Relaxed point defects in Bi6TeO12 (R-3)

Each is one defect in a periodic cell, named by the atoms that it adds and removes. Nearby atoms may have rearranged, and its site needn't be the most stable one. Unless it was free, the lattice is the bulk crystal's, which may come from another functional.

Te in place of one O atom (Bi24O47Te5, charge +2), loosely relaxed in r2SCAN+rVV10:
76
Lattice="-5.2047 9.0149 0 5.2047 9.0149 0 0 6.0099 -12.4231" pbc="T T T"
Bi 1.481 13.625 -12.391
Bi 0.753 9.746 -12.271
Bi -2.297 12.425 -12.319
O 1.918 11.599 -11.922
O -0.615 13.765 -11.884
O -1.308 10.494 -11.84
O -3.88 16.152 -11.393
O 0.339 22.512 -11.383
O 3.84 15.73 -11.297
O 1.501 17.944 -10.496
O -0.54 19.759 -10.397
O -1.104 16.972 -10.343
Bi 1.731 15.663 -10.034
O 0.558 9.83 -9.847
O -1.961 12.226 -9.814
O 1.268 13.413 -9.643
Bi -1.543 10.142 -9.437
Bi -0.915 14.006 -9.365
Bi 1.872 7.821 -9.262
Bi 2.224 11.52 -9.322
Te -0.045 18.259 -9.328
Bi -4.514 12.793 -9.162
Te -0.918 6.583 -8.894
O -3.009 14.696 -8.662
O 3.863 12.648 -8.428
O 0.629 16.697 -8.312
O 1.043 19.446 -8.302
O -1.594 18.424 -8.219
O -1.16 10.792 -7.251
O 1.516 11.561 -7.176
O -0.577 13.518 -7.241
O -1.388 6.339 -6.921
O 1.376 7.64 -6.794
O -4.49 13.186 -6.762
Bi 3.727 13.117 -6.304
Bi -2.908 14.657 -6.315
Bi -0.637 8.351 -6.152
Te -0.071 11.986 -6.172
Bi -3.612 10.858 -6.067
Bi 0.852 15.93 -6.089
Bi 2.948 9.479 -6.023
O -3.119 8.669 -5.714
O 4.57 10.963 -5.664
O -1.14 16.606 -5.74
O 0.365 10.406 -5.082
O -1.674 12.297 -5.11
O 0.965 13.198 -5.108
O -1.144 4.918 -4.128
O 1.555 5.68 -4.141
O -0.432 7.666 -4.089
O 3.299 9.415 -3.66
O -3.896 10.542 -3.712
O 0.694 16.21 -3.749
Bi -2.873 8.632 -3.212
Bi 4.486 11.253 -3.241
Bi -1.467 16.311 -3.232
Te -0.008 6.011 -3.075
Bi 1.479 13.858 -3.043
Bi 0.802 9.851 -2.919
Bi -2.298 12.463 -2.936
O 1.941 11.73 -2.602
O -0.692 13.929 -2.585
O -1.275 10.515 -2.494
O 0.443 4.473 -1.997
O -1.566 6.457 -2.001
O 1.147 7.217 -2.048
O -0.289 1.617 -1.116
O 4.044 7.977 -1.104
O -3.602 8.58 -1.101
O 1.262 13.617 -0.625
O 0.718 10.224 -0.501
O -1.909 12.364 -0.509
Bi 2.323 11.75 -0.31
Bi -0.825 14.266 -0.164
Bi -1.466 10.253 -0.141
Te -5.143 9.062 -0.023

Te in place of one O atom (Bi24O47Te5, charge +4), loosely relaxed in r2SCAN+rVV10:
76
Lattice="-5.2047 9.0149 0 5.2047 9.0149 0 0 6.0099 -12.4231" pbc="T T T"
Bi 0.763 9.954 -12.407
Bi -2.28 12.477 -12.395
Bi 1.439 13.803 -12.347
O -1.201 10.701 -11.78
O 1.856 11.706 -11.817
O -0.663 13.887 -11.832
O 0.528 22.356 -11.46
O 3.754 15.159 -11.33
O -4.203 16.072 -11.297
Te -0.574 7.851 -10.399
O 1.646 17.861 -10.448
O -1.035 16.941 -10.347
O -0.486 19.688 -10.304
O 0.721 9.495 -9.834
O -2.133 12.413 -9.831
O 1.243 13.485 -9.758
Bi -1.793 10.399 -9.372
Bi 2.291 11.557 -9.387
Bi -0.872 14.183 -9.422
Te 0.114 18.129 -9.332
Bi -4.474 12.884 -9.179
Bi 2.61 15.104 -9.016
Bi -3.052 16.895 -8.975
O 3.696 13.201 -8.737
O -3.135 14.652 -8.705
O 0.637 16.585 -8.267
O 1.256 19.372 -8.324
O -1.424 18.429 -8.146
O -1.234 10.879 -7.271
O 1.496 11.568 -7.286
O -0.504 13.571 -7.284
O 3.321 15.325 -6.9
O 1.321 7.587 -6.84
O -4.59 13.213 -6.793
Bi -0.759 8.243 -6.309
Bi -2.933 14.596 -6.329
Te -0.055 12.015 -6.216
Bi 3.688 13.181 -6.238
Bi 2.935 9.499 -5.955
Bi -3.629 10.862 -5.996
Bi 0.782 15.923 -6.046
O -3.136 8.703 -5.697
O -1.263 16.57 -5.735
O 4.557 10.926 -5.596
O 0.3 10.382 -5.182
O -1.636 12.38 -5.128
O 1.068 13.151 -5.144
O -1.15 4.901 -4.182
O 1.525 5.728 -4.204
O -0.489 7.667 -4.244
O -3.902 10.547 -3.67
O 0.647 16.243 -3.723
O 3.257 9.363 -3.649
Bi -2.872 8.612 -3.268
Bi -1.534 16.205 -3.309
Bi 4.446 11.173 -3.195
Te -0.029 6.077 -3.144
Bi 0.759 9.863 -3.005
Bi -2.284 12.453 -2.951
Bi 1.475 13.819 -3.036
O 1.913 11.704 -2.603
O -0.677 13.906 -2.565
O -1.291 10.528 -2.483
O 0.424 4.541 -2.062
O -1.593 6.507 -2.114
O 1.072 7.276 -2.068
O -3.543 8.611 -1.098
O 4.717 10.365 -1.11
O -1.107 16.642 -1.146
O 1.288 13.583 -0.591
O 0.672 10.227 -0.514
O -1.97 12.395 -0.526
Bi 2.268 11.694 -0.232
Te 0.025 17.803 -0.17
Bi -1.469 10.299 -0.148
Bi -0.772 14.226 -0.125

Te in place of one O atom (Bi24O47Te5, charge +6), loosely relaxed in r2SCAN+rVV10:
76
Lattice="-5.2047 9.0149 0 5.2047 9.0149 0 0 6.0099 -12.4231" pbc="T T T"
Bi 1.444 13.806 -12.384
Bi -2.304 12.455 -12.323
O 1.79 11.706 -11.813
O -0.697 13.881 -11.82
O -1.221 10.606 -11.652
O 3.688 15.525 -11.39
O -3.95 16.175 -11.444
O 0.456 22.477 -11.418
O -1.014 16.869 -10.457
O 1.703 17.6 -10.391
O -0.362 19.585 -10.393
Bi 2.045 8.338 -9.761
O 1.202 13.758 -9.786
O -2.212 12.393 -9.746
Bi -1.767 10.298 -9.363
Bi 2.031 11.796 -9.397
Bi -0.978 14.25 -9.423
Bi 2.595 15.46 -9.407
Bi 0.52 21.492 -9.444
Te 0.113 17.998 -9.349
O 3.631 13.069 -8.895
O -2.985 15.518 -8.688
O -0.043 8.312 -8.615
O 1.275 19.228 -8.362
O 0.594 16.419 -8.345
O -1.437 18.343 -8.269
Te 0.228 6.37 -8.14
O -1.144 10.93 -7.25
O -0.468 13.663 -7.25
O 1.568 11.72 -7.22
O 0.575 4.543 -7.054
O -1.603 6.459 -7.117
O 0.945 7.127 -6.521
Bi 3.609 13.226 -6.296
Te -0.014 12.105 -6.189
Bi -0.79 8.575 -6.136
Bi 2.993 9.438 -6.096
Bi -2.711 14.539 -6.069
Bi 0.8 15.86 -6.073
Bi -3.699 10.848 -6.037
O 4.48 11.018 -5.866
O -3.197 8.751 -5.798
O -1.279 16.435 -5.785
O 0.402 10.492 -5.154
O -1.602 12.47 -5.112
O 1.106 13.265 -5.124
O -1.118 4.919 -4.231
O 1.624 5.598 -4.068
O -0.471 7.693 -4.094
O 3.356 9.399 -3.822
O -3.926 10.544 -3.79
O 0.651 16.216 -3.767
Bi -2.94 8.611 -3.214
Bi 4.428 11.25 -3.225
Bi -1.479 16.312 -3.179
Te -0.027 6.07 -3.131
Bi 0.822 9.864 -2.984
Bi 1.514 13.833 -2.956
Bi -2.293 12.444 -2.944
O -1.251 10.515 -2.574
O 2.013 11.704 -2.596
O -0.681 13.909 -2.53
O 0.37 4.439 -2.083
O -1.586 6.399 -2.038
O 1.118 7.194 -2.043
O -0.384 1.612 -1.124
O 4.078 7.904 -1.099
O -3.617 8.627 -1.114
O 0.716 10.181 -0.593
O 1.257 13.528 -0.555
O -2.013 12.366 -0.52
Bi -1.486 10.205 -0.27
Bi 2.328 11.615 -0.226
Bi -0.812 14.193 -0.216
Bi 0.715 3.889 -0.049
Te -5.181 9.047 -0.034

Te in place of one O atom (Bi24O47Te5, charge -2), loosely relaxed in r2SCAN+rVV10:
76
Lattice="-5.2047 9.0149 0 5.2047 9.0149 0 0 6.0099 -12.4231" pbc="T T T"
Bi -2.408 12.463 -12.33
Bi 1.507 13.828 -12.314
Bi 0.839 9.68 -12.14
O 1.808 11.621 -12.112
O -0.678 13.831 -12.061
O -1.252 10.557 -11.78
O -4.08 16.013 -11.471
O 3.634 15.124 -11.436
O 0.487 22.356 -11.367
O -1.007 16.96 -10.399
O 1.652 17.835 -10.305
O -0.387 19.703 -10.298
O -1.972 12.458 -9.724
O 1.169 13.431 -9.733
O 0.631 10.179 -9.649
Bi -1.533 10.384 -9.469
Bi 2.273 11.608 -9.373
Bi -0.806 14.272 -9.4
Bi 1.566 7.823 -9.332
Bi 2.849 15.317 -9.329
Te 0.026 18.122 -9.286
O -0.627 7.612 -9.141
Bi -4.43 12.813 -9.144
O 3.851 13.415 -8.754
O -3.205 14.746 -8.686
O 0.491 16.565 -8.259
O -1.597 18.474 -8.261
O 1.107 19.337 -8.18
O 1.685 11.873 -7.27
O -0.515 13.804 -7.262
O 1.252 7.895 -7.186
O -1.021 11.062 -7.249
Bi -1.123 8.383 -6.956
O 3.114 15.399 -6.993
O -4.606 13.262 -6.802
Bi -3.106 14.854 -6.358
Bi 3.633 13.268 -6.323
Te 0.035 12.235 -6.17
Bi 2.822 9.483 -6.116
Bi 0.693 15.899 -6.088
Bi -3.726 10.872 -6.024
O -3.223 8.741 -5.78
O 4.521 10.933 -5.76
O -1.405 16.558 -5.826
O 1.179 13.505 -5.268
O -1.511 12.655 -5.102
O 0.591 10.844 -5.031
Te 0.14 7.592 -4.577
O -1.094 4.546 -3.978
O 1.663 5.053 -3.799
O 3.227 9.299 -3.723
O -3.859 10.415 -3.701
O 0.575 16.236 -3.716
Bi -2.885 8.503 -3.254
Bi 4.435 11.092 -3.212
Bi -1.639 16.224 -3.212
Bi -2.25 12.332 -2.969
Bi 1.502 13.846 -2.887
Te 0.064 5.478 -2.766
Bi 0.932 9.921 -2.812
O -1.299 10.181 -2.362
O 2.27 11.783 -2.352
O -0.754 13.866 -2.386
O -2.103 6.22 -2.03
O 1.52 7.801 -2.012
O 0.456 3.73 -1.872
O -3.578 8.505 -1.119
O 4.636 10.298 -1.129
O -0.968 16.559 -1.121
O -2.051 12.295 -0.454
O 1.243 13.508 -0.505
O 0.717 10.251 -0.433
Bi -1.493 10.154 -0.104
Bi -0.864 14.179 -0.107
Te 0.017 17.856 -0.062
Bi 2.365 11.666 -0.042

Te in place of one O atom (Bi24O47Te5, charge -4), loosely relaxed in r2SCAN+rVV10:
76
Lattice="-5.2047 9.0149 0 5.2047 9.0149 0 0 6.0099 -12.4231" pbc="T T T"
Bi 0.825 9.719 -12.357
Bi 1.096 13.577 -12.385
Bi -2.556 12.416 -12.297
O 2.034 11.565 -12.056
O -1.109 10.757 -11.844
O -1.226 14.098 -11.662
O 2.622 14.641 -11.347
O -3.475 16.455 -11.324
O 0.594 22.367 -11.333
O 1.617 17.883 -10.464
O -1.009 17.048 -10.379
O -0.356 19.78 -10.398
O 0.813 12.976 -9.962
O 0.754 9.959 -9.747
O -2.24 12.454 -9.659
Bi -1.495 10.345 -9.518
Bi 2.298 11.464 -9.47
Te -0.786 7.452 -9.44
Bi -1.021 14.17 -9.404
Bi -3.182 16.93 -9.262
Te 0.128 18.241 -9.342
Bi -4.483 12.87 -9.168
Bi 2.175 14.86 -9.247
O -3.145 14.727 -8.681
O 3.589 13.31 -8.615
O -1.447 18.632 -8.29
O 1.241 19.485 -8.34
O 0.586 16.789 -8.221
O -1.048 10.818 -7.325
O 1.633 11.688 -7.338
O -0.461 13.546 -7.294
O 0.597 4.311 -6.708
O 1.281 7.537 -6.595
O 3.246 15.352 -6.516
Bi -0.782 8.191 -6.303
Te 0.045 12.003 -6.251
Bi 3.637 13.233 -6.294
Bi -2.927 14.674 -6.299
Bi 2.977 9.476 -6.083
Bi -3.61 10.85 -6.073
Bi 0.842 15.895 -6.096
O -1.251 16.557 -5.853
O -0.555 19.873 -5.841
O -3.198 8.736 -5.745
O 0.559 10.467 -5.22
O -1.507 12.332 -5.152
O 1.138 13.207 -5.199
O -1.129 4.87 -4.068
O 1.583 5.726 -4.135
O -0.54 7.644 -4.113
O 3.339 9.399 -3.821
O 0.8 16.131 -3.841
O -3.869 10.584 -3.74
Bi 4.508 11.33 -3.253
Bi -2.822 8.534 -3.218
Bi -1.578 16.3 -3.244
Te -0.003 6.019 -3.064
Bi -2.268 12.366 -2.986
Bi 1.505 13.86 -2.964
Bi 0.923 9.823 -2.935
O -1.239 10.48 -2.585
O 2.108 11.67 -2.5
O -0.685 13.938 -2.54
O 0.582 4.039 -2.091
O 1.838 7.808 -2.053
O -2.177 6.535 -2.024
O -0.64 16.629 -1.262
O 4.607 10.543 -1.242
O -3.508 8.889 -1.047
O 0.779 10.092 -0.604
O -1.999 12.411 -0.628
O 1.256 13.414 -0.618
Bi 2.319 11.523 -0.18
Bi -0.841 14.257 -0.206
Bi -1.581 10.247 -0.108
Te 0.033 17.99 -0.067

Te in place of one O atom (Bi24O47Te5, charge +3, atomic moments summing to 0.7 μB), loosely relaxed in r2SCAN+rVV10:
76
Lattice="-5.2047 9.0149 0 5.2047 9.0149 0 0 6.0099 -12.4231" pbc="T T T"
Bi -2.292 12.41 -12.353
Bi 1.469 13.613 -12.401
Bi 0.777 9.752 -12.287
O 1.933 11.596 -11.865
O -0.632 13.769 -11.903
O -1.282 10.482 -11.807
O -3.929 16.195 -11.379
O 0.498 22.49 -11.368
O 3.829 15.521 -11.215
O 1.486 17.95 -10.46
O -1.137 16.993 -10.325
O -0.528 19.78 -10.347
Bi 1.624 15.691 -10.07
O 0.658 9.966 -9.813
O -1.995 12.206 -9.807
O 1.175 13.387 -9.717
Bi -1.483 10.148 -9.44
Bi -0.947 14.001 -9.38
Bi 1.871 7.813 -9.258
Bi 2.237 11.583 -9.344
Te -0.064 18.261 -9.292
Bi -4.416 12.744 -9.196
Te -1.024 6.487 -8.878
O 3.854 13.272 -8.682
O -3.098 14.658 -8.711
O 0.577 16.668 -8.307
O -1.622 18.442 -8.2
O 1.038 19.407 -8.242
O -1.134 10.813 -7.263
O -0.562 13.54 -7.256
O 1.544 11.587 -7.197
O -1.439 6.37 -6.899
O 1.354 7.623 -6.826
O -4.498 13.159 -6.773
Bi 3.758 13.158 -6.292
Bi -2.922 14.652 -6.324
Te -0.044 12.008 -6.183
Bi -0.636 8.383 -6.148
Bi 0.843 15.92 -6.08
Bi 2.943 9.473 -6.003
Bi -3.618 10.843 -6.038
O -3.116 8.665 -5.704
O 4.562 10.955 -5.657
O -1.16 16.585 -5.718
O 0.392 10.424 -5.086
O -1.633 12.323 -5.112
O 1.019 13.215 -5.132
O -1.141 4.883 -4.179
O 1.555 5.644 -4.166
O -0.421 7.643 -4.11
O -3.9 10.522 -3.688
O 0.7 16.195 -3.737
O 3.3 9.395 -3.63
Bi -2.867 8.618 -3.213
Bi 4.483 11.223 -3.214
Bi -1.457 16.291 -3.222
Te -0.004 5.991 -3.105
Bi 1.484 13.85 -3.045
Bi 0.808 9.848 -2.919
Bi -2.28 12.455 -2.946
O 1.945 11.718 -2.576
O -0.68 13.92 -2.569
O -1.267 10.509 -2.49
O 1.146 7.176 -2.059
O 0.43 4.453 -2.014
O -1.573 6.413 -2.05
O -0.371 1.573 -1.063
O 4.115 7.881 -1.066
O -3.568 8.621 -1.087
O 1.273 13.605 -0.614
O 0.71 10.222 -0.481
O -1.922 12.369 -0.515
Bi 2.315 11.742 -0.303
Bi -1.482 10.252 -0.151
Bi -0.809 14.257 -0.158
Te -5.123 9.027 0

Te in place of one O atom (Bi24O47Te5, charge +5, atomic moments summing to 0.9 μB), loosely relaxed in r2SCAN+rVV10:
76
Lattice="-5.2047 9.0149 0 5.2047 9.0149 0 0 6.0099 -12.4231" pbc="T T T"
Bi 1.462 13.847 -12.392
Bi -2.314 12.47 -12.328
O 1.806 11.731 -11.845
O -0.69 13.892 -11.819
O -1.225 10.618 -11.654
O 3.711 15.531 -11.367
O -3.917 16.127 -11.432
O 0.443 22.451 -11.416
O -1.011 16.875 -10.458
O 1.704 17.599 -10.392
O -0.348 19.592 -10.394
Bi 2.015 8.323 -9.758
O 1.188 13.753 -9.76
O -2.199 12.394 -9.721
Bi -1.764 10.3 -9.369
Bi 2.025 11.788 -9.437
Bi -0.977 14.249 -9.425
Bi 2.604 15.447 -9.4
Te 0.113 17.998 -9.35
Bi 0.512 21.492 -9.44
O 3.625 13.07 -8.986
O -0.04 8.258 -8.659
O -2.991 15.513 -8.672
O 1.283 19.225 -8.366
O 0.596 16.423 -8.343
O -1.429 18.357 -8.27
Te 0.23 6.339 -8.094
O -1.166 10.949 -7.264
O -0.42 13.66 -7.261
O 1.561 11.663 -7.249
O -1.616 6.458 -7.108
O 0.556 4.52 -6.993
O 0.934 7.117 -6.483
Bi 3.574 13.193 -6.279
Te -0.002 12.09 -6.208
Bi -0.819 8.59 -6.144
Bi 2.984 9.425 -6.098
Bi -2.66 14.514 -6.08
Bi 0.819 15.866 -6.072
Bi -3.71 10.874 -6.042
O 4.464 11.011 -5.855
O -3.213 8.77 -5.793
O -1.26 16.433 -5.787
O 0.403 10.483 -5.174
O -1.586 12.46 -5.129
O 1.123 13.234 -5.139
O -1.218 4.789 -4.228
O 1.827 5.592 -4.063
O -0.605 7.8 -4.109
O 3.333 9.401 -3.834
O -3.922 10.588 -3.807
O 0.669 16.196 -3.784
Bi -2.937 8.634 -3.217
Bi 4.419 11.259 -3.217
Bi -1.48 16.303 -3.19
Te -0.043 6.086 -3.14
Bi 0.805 9.859 -2.988
Bi -2.309 12.483 -2.953
Bi 1.536 13.838 -2.968
O -1.263 10.513 -2.563
O 2.029 11.707 -2.577
O -0.681 13.927 -2.521
O 0.419 4.407 -2.036
O -1.644 6.393 -2.027
O 1.099 7.331 -2.045
O -0.371 1.598 -1.106
O 4.068 7.898 -1.08
O -3.625 8.598 -1.102
O 0.717 10.202 -0.589
O 1.269 13.545 -0.555
O -2.02 12.378 -0.515
Bi -1.487 10.217 -0.272
Bi 2.333 11.635 -0.228
Bi -0.811 14.209 -0.221
Bi 0.733 3.878 -0.017
Te -5.177 9.035 -0.025

Te in place of one O atom (Bi24O47Te5, charge -1, atomic moments summing to 0.8 μB), loosely relaxed in r2SCAN+rVV10:
76
Lattice="-5.2047 9.0149 0 5.2047 9.0149 0 0 6.0099 -12.4231" pbc="T T T"
Bi -2.341 12.48 -12.291
Bi 1.502 13.719 -12.302
Bi 0.83 9.714 -12.121
O -0.661 13.872 -11.879
O 1.934 11.602 -11.803
O -1.255 10.561 -11.75
O 3.632 15.238 -11.474
O -4.013 16.019 -11.464
O 0.46 22.386 -11.409
O -0.982 16.905 -10.412
O 1.655 17.843 -10.354
O -0.449 19.659 -10.343
O 0.619 10.185 -9.752
O -1.969 12.481 -9.77
O 1.193 13.431 -9.777
Bi -1.538 10.405 -9.497
Bi 2.287 11.577 -9.37
Bi -0.785 14.287 -9.4
Bi 2.852 15.3 -9.353
Bi 1.563 7.819 -9.264
Te 0.033 18.108 -9.305
Bi -4.418 12.912 -9.15
O -0.624 7.592 -9.104
O 3.885 13.452 -8.822
O -3.25 14.761 -8.606
O 0.515 16.554 -8.275
O -1.561 18.436 -8.244
O 1.097 19.318 -8.204
O 1.107 8.467 -7.264
O -1.03 11.024 -7.224
O 1.655 11.812 -7.188
O -0.472 13.728 -7.236
Bi -1.236 8.443 -7.048
O 3.028 15.375 -6.995
O -4.564 13.132 -6.783
Bi 3.622 13.275 -6.292
Bi 2.818 9.45 -6.133
Te 0.041 12.17 -6.147
Bi -2.903 14.452 -6.143
Bi 0.7 15.866 -6.134
Bi -3.777 10.864 -6.048
O -1.426 16.503 -5.782
O -3.33 8.71 -5.7
O 4.529 10.942 -5.652
O 1.151 13.42 -5.152
O -1.551 12.637 -5.116
O 0.498 10.766 -4.951
Te 0.329 7.546 -4.921
O -1.242 4.558 -4.064
O 1.661 4.972 -3.983
O 0.597 16.227 -3.69
O 3.257 9.313 -3.566
O -3.898 10.458 -3.646
Bi -2.914 8.581 -3.3
Bi 4.414 11.133 -3.208
Bi -1.544 16.226 -3.239
Te 0.017 5.648 -2.906
Bi 0.866 9.924 -2.881
Bi -2.264 12.374 -2.921
Bi 1.527 13.861 -2.934
O -1.269 10.301 -2.458
O 2.018 11.756 -2.493
O -0.669 13.837 -2.483
O -1.659 6.192 -1.927
O 1.232 7.015 -1.908
O 0.404 4.124 -1.824
O -3.595 8.489 -1.167
O -0.427 1.451 -1.091
O -1.068 16.705 -1.135
O 0.708 10.226 -0.475
O 1.293 13.548 -0.498
O -1.99 12.335 -0.45
Bi -1.489 10.198 -0.102
Bi 2.319 11.65 -0.074
Bi -0.799 14.2 -0.099
Te 0.029 17.924 -0.072

Te in place of one O atom (Bi24O47Te5, charge -3, atomic moments summing to 0.8 μB), loosely relaxed in r2SCAN+rVV10:
76
Lattice="-5.2047 9.0149 0 5.2047 9.0149 0 0 6.0099 -12.4231" pbc="T T T"
Bi -2.436 12.418 -12.385
Bi 0.789 9.719 -12.335
Bi 1.424 13.786 -12.308
O 1.956 11.577 -12.046
O -0.783 13.877 -11.975
O -1.224 10.601 -11.875
O -3.458 16.286 -11.379
O 0.585 22.269 -11.381
O 2.632 15.151 -10.97
O 1.581 18.027 -10.467
O -1.021 17.04 -10.399
O -0.457 19.779 -10.341
O 0.984 13.107 -9.885
O 0.641 9.984 -9.756
O -2.126 12.432 -9.826
Te -0.864 7.4 -9.74
Bi -1.572 10.33 -9.492
Bi 2.265 11.408 -9.452
Bi -0.938 14.144 -9.511
Bi -3.249 16.824 -9.29
Te 0.077 18.22 -9.328
Bi -4.498 12.841 -9.204
Bi 2.232 14.834 -8.84
O -3.099 14.678 -8.735
O 3.706 13.21 -8.641
O 1.161 19.462 -8.286
O 0.568 16.739 -8.242
O -1.506 18.542 -8.248
O -0.469 13.621 -7.369
O -1.158 10.936 -7.326
O 1.587 11.667 -7.333
O 1.281 7.514 -6.722
O -4.548 13.243 -6.701
O 3.352 15.304 -6.583
Bi -0.762 8.163 -6.328
Te 0.001 12.058 -6.274
Bi -2.901 14.645 -6.314
Bi 3.712 13.166 -6.248
Bi 2.946 9.481 -6.068
Bi -3.606 10.855 -6.056
Bi 0.784 15.926 -6.02
O 4.631 10.837 -5.786
O -1.271 16.574 -5.795
O -3.172 8.715 -5.726
O 0.444 10.507 -5.225
O -1.541 12.466 -5.166
O 1.108 13.255 -5.249
O 1.593 5.673 -4.172
O -0.555 7.659 -4.233
O -1.089 4.792 -4.115
O 3.305 9.409 -3.752
O 0.711 16.213 -3.777
O -3.854 10.557 -3.711
Bi -2.816 8.544 -3.246
Bi 4.519 11.294 -3.197
Bi -1.625 16.315 -3.188
Te 0.005 5.99 -3.087
Bi 0.903 9.871 -2.965
Bi -2.276 12.405 -2.968
Bi 1.482 13.835 -2.971
O -1.25 10.502 -2.548
O 2.128 11.706 -2.507
O -0.725 13.969 -2.512
O 0.573 4.131 -2.067
O -2.169 6.404 -2.129
O 1.6 7.751 -2.12
O -0.447 1.586 -1.152
O -3.523 8.707 -1.077
O -0.929 16.749 -1.136
O 0.803 10.148 -0.626
O -1.955 12.362 -0.584
O 1.246 13.476 -0.616
Bi -1.497 10.244 -0.153
Bi -0.837 14.251 -0.163
Bi 2.334 11.601 -0.12
Te -5.093 8.979 -0.017

Te in place of one Bi atom (Bi23O48Te5, charge +1), loosely relaxed in r2SCAN+rVV10:
76
Lattice="-5.2047 9.0149 0 5.2047 9.0149 0 0 6.0099 -12.4231" pbc="T T T"
Te 0 6.015 -12.414
Bi 1.491 13.798 -12.355
Bi 0.771 9.843 -12.292
Bi -2.261 12.426 -12.32
O -1.28 10.519 -11.87
O 1.907 11.692 -11.897
O -0.652 13.862 -11.906
O 0.459 22.498 -11.351
O 3.625 15.408 -11.31
O -4.112 16.215 -11.309
O -1.181 16.87 -10.381
O 1.539 17.601 -10.397
O -0.449 19.591 -10.391
O -1.94 12.367 -9.874
O 1.318 13.601 -9.898
O 0.665 10.167 -9.846
Bi 2.275 11.635 -9.454
Bi -0.778 14.23 -9.461
Bi -1.495 10.259 -9.395
Te -0.023 18.027 -9.321
Bi 1.52 7.776 -9.216
Bi -4.403 12.839 -9.21
Bi 2.93 15.417 -9.22
O 3.946 13.53 -8.725
O -3.245 14.68 -8.747
O -0.636 7.839 -8.582
O 0.402 16.463 -8.259
O 1.118 19.195 -8.262
O -1.588 18.434 -8.241
O -1.173 10.958 -7.294
O 1.561 11.691 -7.311
O -0.457 13.642 -7.292
O -4.497 13.092 -6.751
O -1.704 6.36 -6.612
O 1.135 7.39 -6.628
Te -0.676 7.928 -6.322
Bi 3.764 13.145 -6.311
Bi -2.87 14.495 -6.301
Te -0.006 12.072 -6.226
Bi 2.935 9.463 -6.08
Bi -3.637 10.726 -6.114
Bi 0.732 15.845 -6.099
O -3.238 8.617 -5.685
O 4.53 10.884 -5.693
O -1.299 16.519 -5.686
O -1.605 12.473 -5.159
O 1.097 13.267 -5.165
O 0.469 10.558 -5.141
O -0.469 7.488 -4.337
O -1.08 4.745 -4.169
O 1.591 5.568 -4.169
O 3.273 9.373 -3.672
O -3.94 10.502 -3.683
O 0.628 16.21 -3.671
Bi -2.937 8.603 -3.251
Bi 4.436 11.192 -3.19
Bi -1.516 16.275 -3.208
Te 0.007 5.961 -3.125
Bi 0.765 9.895 -3.016
Bi -2.29 12.451 -2.977
Bi 1.488 13.804 -3.007
O -1.289 10.53 -2.567
O 1.938 11.692 -2.587
O -0.668 13.877 -2.566
O -1.567 6.393 -2.093
O 1.081 7.208 -2.115
O 0.455 4.446 -2.016
O 4.072 7.865 -1.059
O -3.643 8.679 -1.078
O -0.466 1.569 -1.029
O 0.643 10.196 -0.573
O 1.267 13.531 -0.559
O -1.937 12.377 -0.536
Bi -1.509 10.258 -0.136
Bi 2.259 11.624 -0.112
Bi -0.781 14.203 -0.118
